Relaxed structures: R32 Ni3Se2(10-11) on Pm-3m BaZrO3(100)

1 cell of Ni3Se2(10-11) on 1 of BaZrO3(100), with [01-1-1] along [010]; the film is strained by +0.7% and −0.5% in the plane and +0.0% along its normal. The learned potential PET-MAD placed the film on the substrate, for up to three pairs of terminations. DFT then relaxed up to 6 Å on each side of the interface, with the rest of the substrate held and the rest of the film rigid, and the same atoms of each slab alone.

The interface (5 Ba, 9 Ni, 15 O, 6 Se and 5 Zr atoms), relaxed in r2SCAN+rVV10:
40
Lattice="4.1947 0 0 0 4.1947 0 0 0 44.8" pbc="T T F"
O 0.002 2.095 6.604
Zr 2.095 2.093 6.632
O 2.101 4.192 6.605
Ba 4.193 4.192 8.539
O 2.1 2.096 8.615
O 0.001 2.095 10.725
Zr 2.095 2.096 10.735
O 2.1 4.194 10.727
Ba 0 0 12.81
O 2.097 2.097 12.81
O 2.097 0 14.907
O 0 2.097 14.907
Zr 2.097 2.097 14.907
Ba 0 0 17.005
O 2.097 2.097 17.005
O 2.097 0 19.102
O 0 2.097 19.102
Zr 2.097 2.097 19.102
O 2.111 2.095 21.197
Ba 4.183 4.193 21.17
Zr 2.064 2.093 23.311
O 4.185 2.094 23.257
O 2.048 4.191 23.265
Ba 4.052 4.187 25.184
O 2.271 2.094 25.393
Ni 2.488 2.131 27.461
Se 1.542 0.046 27.734
Ni 3.621 0.009 28.67
Se 3.56 2.09 29.697
Ni 1.482 3.149 29.742
Se 1.393 0.058 31.789
Ni 2.474 2.132 31.812
Ni 3.497 0.025 32.85
Se 3.534 2.104 33.919
Ni 1.413 3.19 33.892
Se 1.308 0.113 35.941
Ni 2.468 2.166 35.967
Ni 3.392 0.077 37.058
Ni 1.235 3.095 37.891
Se 3.346 2.177 38.207

The strained slab of R32 Ni3Se2(10-11) alone (9 Ni and 6 Se atoms), relaxed in r2SCAN+rVV10:
15
Lattice="4.1947 0 0 0 4.1947 0 0 0 24" pbc="T T F"
Se 1.477 4.03 6.653
Ni 2.428 1.927 6.942
Ni 3.575 4.075 7.787
Se 3.618 1.991 8.907
Ni 1.474 3.13 8.864
Se 1.42 0.02 10.928
Ni 2.502 2.105 10.959
Ni 3.528 4.185 12.001
Ni 1.444 3.155 13.043
Se 3.564 2.069 13.07
Se 1.338 0.078 15.092
Ni 2.498 2.131 15.118
Ni 3.422 0.042 16.208
Ni 1.266 3.06 17.041
Se 3.377 2.142 17.358

The interface (5 Ba, 9 Ni, 15 O, 6 Se and 5 Zr atoms), relaxed in r2SCAN+rVV10:
40
Lattice="4.1947 0 0 0 4.1947 0 0 0 44.8" pbc="T T F"
O 2.089 2.092 6.526
Ba 0.007 0.002 6.676
Zr 2.098 2.097 8.568
O 4.193 2.091 8.594
O 2.095 4.192 8.594
O 2.097 2.096 10.719
Ba 0 4.194 10.741
O 2.097 0 12.808
O 0 2.097 12.808
Zr 2.097 2.097 12.808
Ba 0 0 14.905
O 2.097 2.097 14.905
O 2.097 0 17.003
O 0 2.097 17.003
Zr 2.097 2.097 17.003
Ba 0 0 19.1
O 2.097 2.097 19.1
O 0.001 2.096 21.154
Zr 2.102 2.096 21.183
O 2.1 4.193 21.211
O 2.08 2.092 23.294
Ba 0.025 4.193 23.301
O 4.179 2.101 25.023
Zr 2.164 2.091 25.321
O 2.136 0 25.584
Ni 1.902 0.026 27.642
Se 0.794 2.148 27.82
Ni 2.905 2.099 28.765
Ni 0.814 1.046 29.832
Se 2.902 4.181 29.828
Ni 1.805 0.027 31.916
Se 0.722 2.144 31.889
Ni 2.828 2.114 32.953
Ni 0.744 1.084 33.996
Se 2.864 4.193 34.023
Se 0.639 2.201 36.045
Ni 1.799 0.059 36.071
Ni 2.722 2.166 37.161
Ni 0.566 0.989 37.994
Se 2.677 0.071 38.311
